Relaxed structures from a DFT study of these cases:
- Ni in place of one Ta atom 1.3 Å below the Al-terminated Al3Ta(110) surface
- Ni in place of one Ta atom 4.0 Å below the Al-terminated Al3Ta(110) surface

They can include metastable forms, forms that only their symmetry keeps from distorting, and reference structures, such as a clean host or a free molecule. Many lattices were held, and may come from another functional. Learned potentials proposed many of the starting structures, and made any amorphous part.

A slab (42 Al, 1 Ni and 11 Ta atoms), relaxed in rev-vdW-DF2 with the first 18 atoms held:
54
Lattice="8.5481 0 0 -4.2741 8.1571 0 0 0 24.4" pbc="T T F"
Al 2.137 1.359 5.5
Al 6.411 1.359 5.5
Al -2.137 4.079 5.5
Al 2.137 4.079 5.5
Al -2.137 6.798 5.5
Al 2.137 6.798 5.5
Ta 0 0 6.859
Al 4.274 0 6.859
Al 0 2.719 6.859
Ta 4.274 2.719 6.859
Ta 0 5.438 6.859
Al 4.274 5.438 6.859
Al 2.137 1.359 8.219
Al 6.411 1.359 8.219
Al -2.137 4.079 8.219
Al 2.137 4.079 8.219
Al -2.137 6.798 8.219
Al 2.137 6.798 8.219
Ta 4.274 0.002 9.599
Ta 0 2.716 9.599
Al 4.274 2.722 9.579
Al 0 5.438 9.601
Ta 4.274 5.438 9.61
Al 4.274 8.154 9.579
Al 2.137 1.359 10.937
Al 6.411 1.359 10.937
Al 2.146 4.079 10.954
Al 6.402 4.079 10.954
Al -2.146 6.797 10.954
Al 2.146 6.796 10.954
Ta 0 0.005 12.274
Al 4.274 0 12.303
Al 0 2.718 12.303
Ta 4.274 2.714 12.275
Ta 0 5.438 12.334
Al 4.274 5.438 12.363
Al 2.137 1.359 13.627
Al 6.411 1.359 13.627
Al 2.156 4.064 13.675
Al 6.391 4.065 13.675
Al -2.157 6.809 13.675
Al 2.156 6.809 13.675
Ni 4.272 5.426 14.765
Ta 0 2.721 14.974
Ta 0 8.152 14.974
Al 4.274 2.798 15.209
Al -0.001 5.437 15.216
Al 4.273 8.073 15.209
Al 2.136 1.357 16.252
Al 6.412 1.357 16.252
Al -2.099 4.113 16.402
Al 2.1 4.114 16.401
Al -2.1 6.76 16.402
Al 2.098 6.76 16.403

A slab (42 Al, 1 Ni and 11 Ta atoms), relaxed in rev-vdW-DF2 with the first 18 atoms held:
54
Lattice="8.5481 0 0 -4.2741 8.1571 0 0 0 24.4" pbc="T T F"
Al 2.137 1.359 5.5
Al 6.411 1.359 5.5
Al -2.137 4.079 5.5
Al 2.137 4.079 5.5
Al -2.137 6.798 5.5
Al 2.137 6.798 5.5
Ta 0 0 6.859
Al 4.274 0 6.859
Al 0 2.719 6.859
Ta 4.274 2.719 6.859
Ta 0 5.438 6.859
Al 4.274 5.438 6.859
Al 2.137 1.359 8.219
Al 6.411 1.359 8.219
Al -2.137 4.079 8.219
Al 2.137 4.079 8.219
Al -2.137 6.798 8.219
Al 2.137 6.798 8.219
Ta 4.274 0 9.648
Ta 0 2.716 9.601
Al 4.274 2.724 9.583
Al 0 5.433 9.583
Ta 4.274 5.442 9.6
Al 0 0 9.708
Al 2.127 1.372 10.933
Al 6.421 1.372 10.933
Al -2.137 4.079 10.943
Al 2.137 4.079 10.943
Al -2.147 6.787 10.934
Al 2.146 6.787 10.934
Al 4.274 0.002 12.323
Al 0 2.603 12.315
Ta 4.274 2.7 12.3
Ta 0 5.46 12.3
Al 4.274 5.556 12.314
Ni 4.274 8.156 12.717
Al -2.137 4.082 13.631
Al 2.137 4.081 13.631
Al 2.116 1.356 13.665
Al 6.432 1.356 13.665
Al -2.159 6.805 13.665
Al 2.159 6.805 13.665
Ta 4.274 0.002 14.986
Ta 0 2.744 15.031
Ta 4.274 5.418 15.03
Al 4.274 2.716 15.231
Al 0 5.445 15.23
Al -0.001 0.002 15.286
Al 2.136 1.358 16.298
Al 6.411 1.358 16.298
Al -2.137 4.081 16.27
Al 2.136 4.081 16.271
Al -2.137 6.804 16.298
Al 2.136 6.804 16.298
